Relaxed structures: In0.125Al0.875N/Al0.375Ga0.625N on In0.1875Al0.8125N(0001)

Each layer is strained to the substrate's lattice, and an alloy is one quasirandom cell.

Bulk In0.125Al0.875N, strained in its (0001) plane (In0.125Al0.875N), relaxed in r2SCAN+rVV10:
{"group": "Cm", "cell": {"a": 11.03, "b": 6.368, "c": 10.087, "beta": 90.0}, "sites": [["Al", "2a", 0.1639, 0, 0.6278], ["Al", "2a", 0.1656, 0.5, 0.1218], ["Al", "2a", 0.1669, 0.5, 0.6225], ["Al", "2a", 0.3323, 0.5, 0.8732], ["Al", "2a", 0.3351, 0.5, 0.3705], ["Al", "2a", 0.3351, 0, 0.868], ["Al", "4b", 0.082, 0.2511, 0.3775], ["Al", "4b", 0.0827, 0.2541, 0.8693], ["Al", "4b", 0.4164, 0.2536, 0.6287], ["Al", "4b", 0.4184, 0.2511, 0.1172], ["In", "2a", 0.1654, 0, 0.12], ["In", "2a", 0.3375, 0, 0.3778], ["N", "2a", 0.1541, 0, 0.3301], ["N", "2a", 0.1651, 0, 0.8178], ["N", "2a", 0.1664, 0.5, 0.3152], ["N", "2a", 0.1678, 0.5, 0.8104], ["N", "2a", 0.3322, 0.5, 0.0625], ["N", "2a", 0.3331, 0, 0.5888], ["N", "2a", 0.3335, 0.5, 0.5623], ["N", "2a", 0.3468, 0, 0.0572], ["N", "4b", 0.0777, 0.2719, 0.0551], ["N", "4b", 0.0815, 0.2516, 0.5678], ["N", "4b", 0.4165, 0.254, 0.8155], ["N", "4b", 0.4245, 0.2699, 0.3058]]}

A superlattice of the two layers (28 Al, 16 Ga, 4 In and 48 N atoms), relaxed in r2SCAN:
96
Lattice="6.368 0 0 -3.184 5.5149 0 0 0 30.3825" pbc="T T T"
N 1.728 0.866 0.599
N 4.639 0.866 0.601
N -0.001 3.834 0.58
N 3.183 3.676 0.677
In 0 1.839 1.237
Al -1.597 4.622 1.207
Al 1.595 4.622 1.207
Al 3.183 1.838 1.255
N -1.717 4.688 3.099
N 1.716 4.687 3.1
N 3.183 1.843 3.194
N 0 1.707 3.347
Al 3.183 3.702 3.749
Al 1.598 0.911 3.82
Al 4.768 0.911 3.82
In 0 3.729 3.826
N 1.602 0.903 5.728
N 4.765 0.903 5.727
N 3.183 3.683 5.672
N -0.001 3.678 5.941
Al -0.001 1.811 6.331
Al 3.183 1.846 6.277
Al -1.616 4.596 6.34
Al 1.615 4.596 6.34
N -0.001 1.824 8.237
N 3.183 1.855 8.162
N -1.619 4.596 8.213
N 1.618 4.596 8.213
Al -0.001 3.7 8.741
Al 1.618 0.914 8.754
Al 4.749 0.914 8.754
Al 3.183 3.669 8.797
N 1.733 0.858 10.618
N 4.634 0.858 10.619
N 0 3.828 10.639
N 3.184 3.665 10.696
Al -1.598 4.617 11.246
Al 1.597 4.617 11.246
In 0 1.825 11.262
Al 3.184 1.827 11.293
N -1.717 4.681 13.139
N 1.717 4.681 13.139
N 3.184 1.833 13.231
N 0 1.698 13.368
Al 3.184 3.693 13.781
Al 1.596 0.905 13.856
Al 4.772 0.905 13.855
In 0 3.718 13.862
N 3.185 3.672 15.7
N 1.567 0.914 15.766
N 4.801 0.915 15.762
N 0 3.628 15.969
Al -0.001 1.802 16.404
Ga 3.186 1.832 16.372
Ga -1.613 4.587 16.435
Ga 1.613 4.588 16.431
N -0.002 1.849 18.312
N 3.187 1.832 18.328
N -1.571 4.564 18.385
N 1.572 4.566 18.376
Ga 1.589 0.912 18.945
Al 0.004 3.654 18.929
Ga 4.78 0.909 18.955
Ga 3.182 3.662 18.98
N 0.038 3.685 20.845
N 1.596 0.916 20.888
N 4.775 0.874 20.908
N 3.151 3.684 20.929
Ga 0 1.837 21.492
Ga 3.187 1.827 21.519
Ga -1.58 4.586 21.491
Al 1.585 4.587 21.489
N 0.001 1.798 23.44
N -1.619 4.616 23.447
N 1.62 4.616 23.389
N 3.184 1.832 23.48
Al 1.587 0.919 24.016
Al 4.782 0.913 24.006
Ga 0.006 3.674 24.013
Al 3.179 3.681 23.984
N 1.549 0.943 25.911
N 4.819 0.94 25.904
N 3.18 3.689 25.867
N 0.002 3.639 25.958
Al -0.001 1.84 26.539
Ga 3.185 1.848 26.485
Ga -1.6 4.599 26.518
Ga 1.598 4.6 26.524
N 3.184 1.86 28.423
N -0.001 1.89 28.457
N -1.568 4.58 28.47
N 1.566 4.581 28.473
Ga 1.611 0.925 29.045
Ga 4.756 0.925 29.048
Al -0.001 3.704 29.062
Ga 3.184 3.68 29.086

A superlattice of the two layers (29 Al, 16 Ga, 3 In and 48 N atoms), relaxed in r2SCAN:
96
Lattice="6.368 0 0 -3.184 5.5149 0 0 0 30.3825" pbc="T T T"
N 1.718 4.674 0.592
N 0.001 1.694 0.655
N 3.184 1.84 0.739
N -1.716 4.674 0.652
Al 1.58 0.916 1.287
Al 4.789 0.908 1.274
In 0.009 3.683 1.287
Al 3.178 3.698 1.264
N 1.583 0.922 3.202
N 4.782 0.917 3.195
N 3.178 3.689 3.177
N -0.001 3.679 3.414
Al -0.003 1.823 3.841
Al 3.183 1.848 3.753
Al -1.617 4.606 3.817
Al 1.611 4.606 3.823
N 3.183 1.855 5.649
N -0.002 1.832 5.742
N -1.616 4.604 5.7
N 1.613 4.605 5.704
Al -0.002 3.708 6.244
Al 1.619 0.919 6.254
Al 4.746 0.919 6.257
Al 3.183 3.673 6.281
N 1.731 0.863 8.123
N 4.635 0.863 8.125
N -0.002 3.831 8.146
N 3.183 3.668 8.189
In -0.001 1.829 8.78
Al 3.182 1.833 8.799
Al -1.602 4.62 8.751
Al 1.599 4.62 8.751
N -1.723 4.683 10.648
N 1.721 4.683 10.648
N 3.183 1.839 10.745
N -0.001 1.7 10.894
Al 3.183 3.697 11.312
Al 1.598 0.904 11.375
Al 4.768 0.904 11.374
In -0.002 3.726 11.368
N 3.184 3.677 13.249
N 1.603 0.895 13.289
N 4.764 0.895 13.286
N -0.001 3.673 13.483
Al 3.185 1.833 13.846
Al -0.002 1.809 13.879
Al -1.606 4.589 13.912
Al 1.606 4.59 13.908
N 3.187 1.836 15.741
N -0.002 1.855 15.78
N -1.573 4.568 15.799
N 1.574 4.57 15.791
Ga 1.595 0.913 16.389
Ga 4.774 0.91 16.399
Al 0.004 3.666 16.371
Ga 3.182 3.664 16.415
N 1.599 0.915 18.335
N 0.038 3.689 18.292
N 4.772 0.874 18.356
N 3.151 3.684 18.369
Ga 0.001 1.837 18.938
Ga -1.582 4.586 18.942
Al 1.587 4.587 18.94
Ga 3.187 1.829 18.972
N 1.623 4.612 20.846
N 0.002 1.795 20.894
N 3.184 1.83 20.939
N -1.621 4.612 20.903
Al 1.588 0.915 21.477
Al 4.782 0.909 21.465
Ga 0.006 3.671 21.47
Al 3.179 3.678 21.454
N 3.181 3.682 23.347
N 1.552 0.935 23.376
N 4.817 0.932 23.366
N 0.002 3.635 23.418
Al -0.001 1.834 23.996
Ga 3.187 1.837 23.967
Ga -1.593 4.593 23.999
Ga 1.593 4.596 24.001
N 3.187 1.84 25.918
N -0.003 1.881 25.905
N -1.557 4.573 25.963
N 1.557 4.576 25.958
Ga 1.591 0.926 26.528
Ga 4.778 0.923 26.541
Al 0.003 3.671 26.556
Ga 3.182 3.673 26.552
N 1.601 0.929 28.475
N 4.769 0.888 28.496
N 0.038 3.695 28.482
N 3.151 3.687 28.504
Ga 0 1.823 29.094
Ga 3.186 1.839 29.134
Ga -1.604 4.606 29.087
Al 1.607 4.607 29.086
